Relaxed structures: Pnma Sr2Sn(101) on I4/mmm Sr4As2O(001)

2 cells of Sr2Sn(101) on 6 of Sr4As2O(001), with [010] along [2-10]; the film is strained by +4.4% and −4.1% in the plane and +0.0% along its normal. The learned potential PET-MAD placed the film on the substrate, for up to three pairs of terminations. DFT then relaxed up to 6 Å on each side of the interface, with the rest of the substrate held and the rest of the film rigid, and the same atoms of each slab alone.

The interface (36 As, 18 O, 32 Sn and 136 Sr atoms), relaxed in r2SCAN+rVV10:
222
Lattice="4.8388 9.6777 0 -9.6777 9.6777 0 0 0 61.44" pbc="T T F"
Sr 0.001 0.007 6.654
Sr -4.838 4.846 6.654
Sr 0.001 4.846 6.654
Sr -4.838 9.684 6.654
Sr 0.001 9.684 6.654
Sr -4.838 14.523 6.654
As -2.423 7.254 7.187
As 2.416 7.254 7.187
As -7.262 12.093 7.187
As -2.423 12.093 7.187
As 2.416 12.093 7.187
As -2.423 16.931 7.187
O 0 4.838 9.258
O -4.839 9.676 9.258
O 0 9.676 9.258
O 4.839 9.676 9.258
O -4.839 14.515 9.258
O 0 14.515 9.258
Sr -0.003 2.42 9.386
Sr -2.421 4.838 9.383
Sr 2.418 4.838 9.383
Sr -4.841 7.259 9.386
Sr -0.003 7.259 9.386
Sr -7.26 9.677 9.383
Sr -2.421 9.677 9.383
Sr 2.418 9.677 9.383
Sr -4.841 12.098 9.386
Sr -0.003 12.098 9.386
Sr -2.421 14.516 9.383
Sr -4.841 16.936 9.386
As -2.419 2.419 11.642
As -7.258 7.258 11.642
As -2.419 7.258 11.642
As 2.419 7.258 11.642
As -7.258 12.097 11.642
As -2.419 12.097 11.642
Sr 0 0 12.252
Sr -4.839 4.839 12.252
Sr 0 4.839 12.252
Sr -4.839 9.678 12.252
Sr 0 9.678 12.252
Sr -4.839 14.517 12.252
Sr -2.419 2.419 14.754
Sr -7.258 7.258 14.754
Sr -2.419 7.258 14.754
Sr 2.419 7.258 14.754
Sr -7.258 12.097 14.754
Sr -2.419 12.097 14.754
As 0 0 15.364
As -4.839 4.839 15.364
As 0 4.839 15.364
As -4.839 9.678 15.364
As 0 9.678 15.364
As -4.839 14.517 15.364
O -2.419 2.419 17.579
Sr 0 2.419 17.579
Sr -2.419 4.839 17.579
Sr 2.419 4.839 17.579
O -7.258 7.258 17.579
Sr -4.839 7.258 17.579
O -2.419 7.258 17.579
Sr 0 7.258 17.579
O 2.419 7.258 17.579
Sr -7.258 9.678 17.579
Sr -2.419 9.678 17.579
Sr 2.419 9.678 17.579
O -7.258 12.097 17.579
Sr -4.839 12.097 17.579
O -2.419 12.097 17.579
Sr 0 12.097 17.579
Sr -2.419 14.517 17.579
Sr -4.839 16.936 17.579
As 0 0 19.793
As -4.839 4.839 19.793
As 0 4.839 19.793
As -4.839 9.678 19.793
As 0 9.678 19.793
As -4.839 14.517 19.793
Sr -2.419 2.419 20.403
Sr -7.258 7.258 20.403
Sr -2.419 7.258 20.403
Sr 2.419 7.258 20.403
Sr -7.258 12.097 20.403
Sr -2.419 12.097 20.403
Sr 0 0 22.905
Sr -4.839 4.839 22.905
Sr 0 4.839 22.905
Sr -4.839 9.678 22.905
Sr 0 9.678 22.905
Sr -4.839 14.517 22.905
As -2.419 2.419 23.515
As -7.258 7.258 23.515
As -2.419 7.258 23.515
As 2.419 7.258 23.515
As -7.258 12.097 23.515
As -2.419 12.097 23.515
O -4.831 14.533 25.446
Sr 0.024 2.433 25.619
Sr 2.427 9.665 25.595
Sr -0.006 12.103 25.639
Sr -2.467 14.521 25.614
O -0.003 4.822 25.729
Sr -4.849 7.253 25.75
Sr -7.262 9.685 25.739
Sr -2.418 9.68 25.714
O 4.82 9.693 25.653
Sr -4.83 16.94 25.744
Sr -0.003 7.21 25.795
O -4.816 9.665 25.776
O 0 9.669 25.775
Sr -4.853 12.126 25.779
Sr -7.219 14.522 25.776
O -0.038 14.513 25.829
Sr -2.421 4.845 25.9
As -7.264 12.035 27.809
As -7.223 7.316 27.945
As 2.444 7.301 27.868
As -2.458 12.062 27.944
As 2.29 12.117 27.937
As -2.381 7.222 28.282
Sr 0.214 9.724 28.327
Sr -0.367 14.345 28.428
Sr -4.733 9.642 28.506
Sr 4.568 9.895 28.497
Sr 0.153 4.541 28.683
Sr -4.415 14.821 28.961
Sn 2.485 6.304 30.704
Sr -6.587 12.339 30.724
Sr -7.719 8.164 30.977
Sr -2.171 11.516 31.135
Sr 1.962 12.426 31.169
Sr -4.177 6.691 31.277
Sr -0.648 7.67 31.302
Sn 0.111 1.612 31.466
Sn -2.149 14.675 31.86
Sn -4.819 9.756 32.063
Sr 2.983 9.004 32.56
Sr 0.628 4.477 32.795
Sr -5.069 15.333 33.348
Sn -2.284 5.46 33.796
Sn 0.163 10.264 33.751
Sr -7.496 10.565 33.895
Sr -2.678 8.638 34.446
Sr -0.278 13.427 34.353
Sr -6.439 7.099 34.926
Sr -4.002 12.025 34.933
Sr -1.479 2.167 35.061
Sr 1.069 7.17 35.284
Sn -4.767 18.119 35.312
Sn -7.06 13.465 35.374
Sr -2.987 5.836 37.242
Sn -4.474 9.213 37.153
Sr -0.567 10.675 37.242
Sn -2.054 14.052 37.153
Sr -7.624 10.595 37.509
Sr -5.205 15.434 37.509
Sr 0.64 4.368 37.949
Sr 3.06 9.207 37.949
Sn -2.269 2.698 38.519
Sn 0.151 7.536 38.519
Sr -6.482 7.181 38.906
Sr -4.062 12.019 38.906
Sr -2.633 8.586 39.969
Sr -0.213 13.425 39.969
Sn -6.847 13.064 40.356
Sn -4.427 17.903 40.356
Sr -0.077 1.717 40.926
Sr 2.343 6.556 40.926
Sr -1.49 5.172 41.365
Sr 0.929 10.011 41.365
Sr -6.13 9.921 41.633
Sr -3.71 14.76 41.633
Sn -4.643 6.549 41.723
Sn -2.223 11.388 41.723
Sn -1.942 2.394 43.602
Sn 0.477 7.233 43.602
Sr -7.713 13.533 43.691
Sr -5.294 18.372 43.691
Sr -2.673 8.615 43.958
Sr -0.254 13.454 43.958
Sr -6.506 7.226 44.399
Sr -4.087 12.065 44.399
Sn -6.995 10.395 44.968
Sn -4.576 15.234 44.968
Sr -1.531 5.2 45.356
Sr 0.889 10.039 45.356
Sr -0.101 1.767 46.419
Sr 2.318 6.605 46.419
Sn -4.315 6.245 46.806
Sn -1.896 11.084 46.806
Sr -4.803 9.414 47.375
Sr -2.384 14.253 47.375
Sr -6.217 12.869 47.814
Sr -3.798 17.708 47.814
Sr -1.179 7.941 48.083
Sr 1.241 12.78 48.083
Sn 0.309 4.568 48.173
Sn 2.728 9.407 48.173
Sn -6.669 10.092 50.052
Sn -4.25 14.931 50.052
Sr -5.29 6.688 50.188
Sr -2.871 11.527 50.188
Sr -0.113 1.773 50.402
Sr 2.307 6.612 50.402
Sr -1.549 5.119 50.902
Sr 0.87 9.958 50.902
Sn -2.009 8.281 51.59
Sn 0.41 13.12 51.59
Sr -6.322 12.982 51.814
Sr -3.903 17.82 51.814
Sr -4.857 9.454 52.812
Sr -2.437 14.293 52.812
Sn 0.443 3.843 53.277
Sn 2.862 8.682 53.277
Sr -3.838 5.973 54.022
Sr 0.264 6.983 53.983
Sr -1.419 10.812 54.022
Sr 2.683 11.821 53.983
Sn -6.826 7.423 54.39
Sn -4.406 12.261 54.39
Sr -7.557 10.919 54.884
Sr -5.137 15.758 54.884

The strained slab of Pnma Sr2Sn(101) alone (32 Sn and 64 Sr atoms), relaxed in r2SCAN+rVV10:
96
Lattice="4.8388 9.6777 0 -9.6777 9.6777 0 0 0 38.4" pbc="T T F"
Sr -6.311 12.588 6.976
Sr -3.883 17.43 6.981
Sn 0.219 1.522 7.499
Sn 2.642 6.359 7.497
Sr -2.761 2.935 7.905
Sr -4.486 6.785 7.896
Sr -0.336 7.775 7.902
Sr -2.071 11.623 7.898
Sn -4.682 9.926 8.553
Sn -2.257 14.764 8.551
Sr 0.691 4.317 9.11
Sr 3.111 9.154 9.109
Sr -7.568 10.464 10.063
Sr -5.145 15.299 10.061
Sn -2.192 5.498 10.244
Sn 0.228 10.338 10.243
Sr -2.675 8.668 10.944
Sr -0.258 13.507 10.945
Sr -6.544 7.162 11.482
Sr -4.128 11.998 11.486
Sr -1.347 2.254 11.697
Sr 1.076 7.093 11.697
Sn -7.21 13.345 11.907
Sn -4.791 18.182 11.906
Sn -4.521 9.232 13.678
Sn -2.101 14.071 13.678
Sr -3.033 5.855 13.767
Sr -0.614 10.694 13.767
Sr -7.671 10.614 14.033
Sr -5.252 15.453 14.033
Sr 0.593 4.387 14.474
Sr 3.013 9.226 14.474
Sn -2.315 2.716 15.044
Sn 0.104 7.555 15.044
Sr -6.529 7.199 15.431
Sr -4.109 12.038 15.431
Sr -2.68 8.605 16.494
Sr -0.26 13.444 16.494
Sn -6.894 13.083 16.881
Sn -4.474 17.922 16.881
Sr -0.124 1.736 17.451
Sr 2.296 6.575 17.451
Sr -1.537 5.191 17.89
Sr 0.882 10.03 17.89
Sn -4.689 6.568 18.248
Sr -6.176 9.94 18.158
Sn -2.27 11.406 18.248
Sr -3.757 14.779 18.158
Sn -1.989 2.413 20.127
Sn 0.43 7.252 20.127
Sr 1.918 3.875 20.216
Sr 4.337 8.713 20.216
Sr -2.72 8.634 20.483
Sr -0.301 13.473 20.483
Sr -6.553 7.245 20.924
Sr -4.133 12.084 20.924
Sn -7.042 10.414 21.493
Sn -4.623 15.253 21.493
Sr -1.578 5.219 21.881
Sr 0.842 10.058 21.881
Sr -0.148 1.786 22.944
Sr 2.271 6.624 22.944
Sn -4.362 6.264 23.33
Sn -1.943 11.103 23.33
Sr -4.85 9.433 23.9
Sr -2.431 14.272 23.9
Sr -6.264 12.888 24.339
Sr -3.844 17.727 24.339
Sr -1.226 7.96 24.608
Sr 1.194 12.799 24.608
Sn 0.262 4.587 24.698
Sn 2.681 9.426 24.698
Sn -6.716 10.111 26.576
Sn -4.296 14.949 26.576
Sr -5.337 6.707 26.713
Sr -2.918 11.546 26.713
Sr -0.16 1.792 26.927
Sr 2.26 6.631 26.927
Sr -1.596 5.138 27.427
Sr 0.823 9.977 27.427
Sn -2.056 8.3 28.115
Sn 0.363 13.139 28.115
Sr -6.369 13 28.339
Sr -3.95 17.839 28.339
Sr -4.904 9.473 29.337
Sr -2.484 14.312 29.337
Sn 0.396 3.862 29.802
Sn 2.815 8.701 29.802
Sr -3.885 5.992 30.547
Sr 0.217 7.002 30.507
Sr -1.466 10.831 30.547
Sr 2.637 11.84 30.507
Sn -6.873 7.442 30.915
Sn -4.453 12.28 30.915
Sr -7.604 10.938 31.409
Sr -5.184 15.777 31.409

The interface (36 As, 18 O, 32 Sn and 136 Sr atoms), relaxed in r2SCAN+rVV10:
222
Lattice="4.8388 9.6777 0 -9.6777 9.6777 0 0 0 61.44" pbc="T T F"
Sr 0.001 0.007 6.627
Sr -4.838 4.846 6.627
Sr 0.001 4.846 6.627
Sr -4.838 9.684 6.627
Sr 0.001 9.684 6.627
Sr -4.838 14.523 6.627
As -2.423 7.254 7.16
As 2.416 7.254 7.16
As -7.262 12.093 7.16
As -2.423 12.093 7.16
As 2.416 12.093 7.16
As -2.423 16.931 7.16
O 0 4.838 9.231
O -4.839 9.676 9.231
O 0 9.676 9.231
O 4.839 9.676 9.231
O -4.839 14.515 9.231
O 0 14.515 9.231
Sr -0.003 2.42 9.36
Sr -2.421 4.838 9.357
Sr 2.418 4.838 9.357
Sr -4.841 7.259 9.36
Sr -0.003 7.259 9.36
Sr -7.26 9.677 9.357
Sr -2.421 9.677 9.357
Sr 2.418 9.677 9.357
Sr -4.841 12.098 9.36
Sr -0.003 12.098 9.36
Sr -2.421 14.516 9.357
Sr -4.841 16.936 9.36
As -2.419 2.419 11.616
As -7.258 7.258 11.616
As -2.419 7.258 11.616
As 2.419 7.258 11.616
As -7.258 12.097 11.616
As -2.419 12.097 11.616
Sr 0 0 12.226
Sr -4.839 4.839 12.226
Sr 0 4.839 12.226
Sr -4.839 9.678 12.226
Sr 0 9.678 12.226
Sr -4.839 14.517 12.226
Sr -2.419 2.419 14.728
Sr -7.258 7.258 14.728
Sr -2.419 7.258 14.728
Sr 2.419 7.258 14.728
Sr -7.258 12.097 14.728
Sr -2.419 12.097 14.728
As 0 0 15.338
As -4.839 4.839 15.338
As 0 4.839 15.338
As -4.839 9.678 15.338
As 0 9.678 15.338
As -4.839 14.517 15.338
O -2.419 2.419 17.552
Sr 0 2.419 17.552
Sr -2.419 4.839 17.552
Sr 2.419 4.839 17.552
O -7.258 7.258 17.552
Sr -4.839 7.258 17.552
O -2.419 7.258 17.552
Sr 0 7.258 17.552
O 2.419 7.258 17.552
Sr -7.258 9.678 17.552
Sr -2.419 9.678 17.552
Sr 2.419 9.678 17.552
O -7.258 12.097 17.552
Sr -4.839 12.097 17.552
O -2.419 12.097 17.552
Sr 0 12.097 17.552
Sr -2.419 14.517 17.552
Sr -4.839 16.936 17.552
As 0 0 19.767
As -4.839 4.839 19.767
As 0 4.839 19.767
As -4.839 9.678 19.767
As 0 9.678 19.767
As -4.839 14.517 19.767
Sr -2.419 2.419 20.377
Sr -7.258 7.258 20.377
Sr -2.419 7.258 20.377
Sr 2.419 7.258 20.377
Sr -7.258 12.097 20.377
Sr -2.419 12.097 20.377
Sr 0 0 22.879
Sr -4.839 4.839 22.879
Sr 0 4.839 22.879
Sr -4.839 9.678 22.879
Sr 0 9.678 22.879
Sr -4.839 14.517 22.879
As -2.419 2.419 23.489
As -7.258 7.258 23.489
As -2.419 7.258 23.489
As 2.419 7.258 23.489
As -7.258 12.097 23.489
As -2.419 12.097 23.489
O -4.843 14.558 25.371
Sr 0 12.065 25.504
Sr 0.041 2.438 25.601
O 0.017 4.828 25.576
Sr -7.239 9.68 25.592
Sr -2.465 9.68 25.563
Sr -2.463 14.537 25.643
Sr -0.01 7.201 25.712
O -0.039 9.643 25.655
O -9.671 9.686 25.67
O -4.835 9.694 25.668
Sr -4.87 12.173 25.666
Sr -4.832 16.934 25.741
Sr -2.394 4.81 25.812
Sr -4.833 7.241 25.801
Sr 2.428 9.684 25.75
O -0.017 14.473 25.753
Sr -7.22 14.556 25.871
As -7.215 12.057 27.81
As -2.47 12.082 27.818
As 2.302 12.028 27.936
As -7.209 7.366 27.957
As 2.388 7.42 28.061
As -2.572 7.223 28.174
Sr -0.216 9.651 28.218
Sr -0.085 14.055 28.294
Sr -9.477 9.847 28.389
Sr -4.829 9.912 28.372
Sr 0.036 4.438 28.863
Sr -4.168 14.824 29.217
Sr -5.184 7.086 30.402
Sn 2.605 6.266 30.73
Sr 2.12 9.553 30.801
Sr -2.15 11.583 30.939
Sr -6.65 12.293 30.915
Sn -0.096 1.759 31.305
Sr -1.601 7.942 31.661
Sr 1.357 13.037 31.785
Sn -2.128 14.608 32.045
Sr -3.828 17.958 31.973
Sn -4.743 9.762 32.076
Sr 0.506 4.547 32.715
Sn 0.183 10.358 33.796
Sn -2.293 5.525 34
Sr 1.995 7.378 34.084
Sr -1.103 1.82 34.33
Sr -5.372 6.995 34.369
Sr -2.972 11.706 34.481
Sr -6.886 10.573 34.615
Sr -4.334 15.103 34.563
Sn -7.251 13.735 35.362
Sn -4.81 18.279 35.367
Sr -1.882 8.32 35.728
Sr 0.538 13.159 35.728
Sr -0.452 4.886 36.791
Sr 1.967 9.725 36.791
Sn -4.666 9.365 37.178
Sn -2.247 14.204 37.178
Sr -7.574 7.695 37.748
Sr -5.154 12.534 37.748
Sr 0.691 1.472 38.187
Sr 3.11 6.311 38.187
Sn -2.462 2.849 38.545
Sr -3.949 6.222 38.455
Sn -0.042 7.688 38.545
Sr -1.529 11.061 38.455
Sn -7.02 13.211 40.424
Sn -4.6 18.05 40.424
Sr -5.532 9.834 40.513
Sr -3.113 14.673 40.513
Sr -0.492 4.915 40.78
Sr 1.927 9.754 40.78
Sr -1.906 8.366 41.22
Sr 0.514 13.204 41.22
Sn -4.814 6.695 41.79
Sn -2.395 11.534 41.79
Sr 0.65 1.5 42.178
Sr 3.069 6.339 42.178
Sr -7.598 7.745 43.241
Sr -5.179 12.583 43.241
Sn -2.135 2.546 43.627
Sn 0.285 7.384 43.627
Sr -2.623 5.715 44.197
Sr -0.203 10.553 44.197
Sr -4.036 9.169 44.636
Sr -1.617 14.008 44.636
Sr 1.002 4.241 44.905
Sr 3.421 9.08 44.905
Sn -7.189 10.546 44.995
Sn -4.769 15.385 44.995
Sn -4.488 6.392 46.873
Sn -2.069 11.231 46.873
Sr -3.001 3.015 46.962
Sr -0.582 7.853 46.962
Sr -7.639 7.774 47.229
Sr -5.219 12.613 47.229
Sr 0.626 1.546 47.67
Sr 3.045 6.385 47.67
Sn 0.136 4.715 48.24
Sn 2.556 9.554 48.24
Sr -4.077 9.198 48.627
Sr -1.657 14.037 48.627
Sr -2.647 5.764 49.69
Sr -0.228 10.603 49.69
Sn -6.861 10.243 50.077
Sn -4.442 15.082 50.077
Sr -7.285 13.396 50.731
Sr -4.866 18.235 50.731
Sr -1.546 2.281 51.043
Sr 0.873 7.12 51.043
Sr -6.16 7.09 51.333
Sr -3.741 11.929 51.333
Sn -2.322 8.544 51.538
Sn 0.098 13.383 51.538
Sn 0.186 4.282 53.255
Sn 2.606 9.121 53.255
Sr -2.896 5.768 53.445
Sr -0.477 10.607 53.445
Sr -7.586 10.895 53.59
Sr -5.167 15.733 53.59
Sn -7.086 7.682 54.368
Sn -4.666 12.521 54.368
Sr -4.24 9.32 54.568
Sr -1.82 14.159 54.568
Sr -1.761 2.189 54.962
Sr 0.659 7.028 54.962

The strained slab of Pnma Sr2Sn(101) alone (32 Sn and 64 Sr atoms), relaxed in r2SCAN+rVV10:
96
Lattice="4.8388 9.6777 0 -9.6777 9.6777 0 0 0 38.4" pbc="T T F"
Sr -4.235 13.404 6.918
Sr -5.04 6.998 7.17
Sr -0.356 5.143 7.263
Sn -0.699 1.896 7.39
Sr 2.033 9.171 7.385
Sn -6.617 15.732 7.7
Sr 0.898 12.949 8.317
Sr -4.005 18.09 8.329
Sr -1.987 8.769 8.498
Sn -5.101 10.038 8.498
Sr -7.418 12.618 8.582
Sn -2.027 14.63 8.835
Sn -2.283 5.686 10.203
Sn 0.2 10.325 10.389
Sr -1.033 2.103 10.611
Sr 1.509 6.913 10.573
Sr -3.015 11.893 10.727
Sr -4.655 15.235 10.944
Sr -5.473 7.019 10.982
Sr -6.895 10.386 11.366
Sn -4.956 18.388 11.848
Sn -7.463 13.509 11.962
Sr -1.969 8.343 12.209
Sr 0.45 13.182 12.209
Sr -0.54 4.91 13.272
Sr 1.88 9.748 13.272
Sn -4.754 9.388 13.659
Sn -2.334 14.227 13.659
Sr -7.661 7.718 14.229
Sr -5.242 12.557 14.229
Sr 0.603 1.495 14.668
Sr 3.022 6.334 14.668
Sr -4.036 6.245 14.936
Sr -1.617 11.084 14.936
Sn -2.549 2.872 15.026
Sn -0.13 7.711 15.026
Sn -7.107 13.235 16.905
Sn -4.688 18.073 16.905
Sr -5.62 9.857 16.994
Sr -3.201 14.696 16.994
Sr -0.58 4.939 17.261
Sr 1.839 9.777 17.261
Sr -1.993 8.389 17.701
Sr 0.426 13.228 17.701
Sn -4.902 6.719 18.271
Sn -2.483 11.557 18.271
Sr 0.562 1.524 18.658
Sr 2.982 6.363 18.658
Sr -7.686 7.768 19.721
Sr -5.266 12.607 19.721
Sn -2.222 2.569 20.108
Sn 0.197 7.408 20.108
Sr -2.71 5.738 20.678
Sr -0.291 10.577 20.678
Sr -4.124 9.193 21.117
Sr -1.704 14.032 21.117
Sr 0.914 4.265 21.385
Sr 3.334 9.104 21.385
Sn -7.276 10.57 21.475
Sn -4.857 15.409 21.475
Sn -4.576 6.415 23.354
Sr -0.669 7.877 23.443
Sn -2.157 11.254 23.354
Sr 1.75 12.716 23.443
Sr -7.726 7.797 23.71
Sr -5.307 12.636 23.71
Sr 0.538 1.57 24.151
Sr 2.958 6.409 24.151
Sn 0.049 4.738 24.72
Sn 2.468 9.577 24.72
Sr -4.165 9.221 25.108
Sr -1.745 14.06 25.108
Sr -2.735 5.788 26.171
Sr -0.315 10.626 26.171
Sn -6.949 10.266 26.558
Sn -4.529 15.105 26.558
Sr -7.373 13.419 27.212
Sr -4.953 18.258 27.212
Sr -1.634 2.304 27.524
Sr 0.786 7.143 27.524
Sr -6.248 7.114 27.814
Sr -3.828 11.953 27.814
Sn -2.409 8.568 28.018
Sn 0.01 13.407 28.018
Sn 0.099 4.306 29.735
Sn 2.518 9.145 29.735
Sr -2.984 5.792 29.926
Sr -0.564 10.631 29.926
Sr -7.674 10.918 30.07
Sr -5.254 15.757 30.07
Sn -7.173 7.706 30.849
Sn -4.754 12.544 30.849
Sr -4.327 9.344 31.049
Sr -1.908 14.183 31.049
Sr -1.848 2.213 31.443
Sr 0.571 7.052 31.443
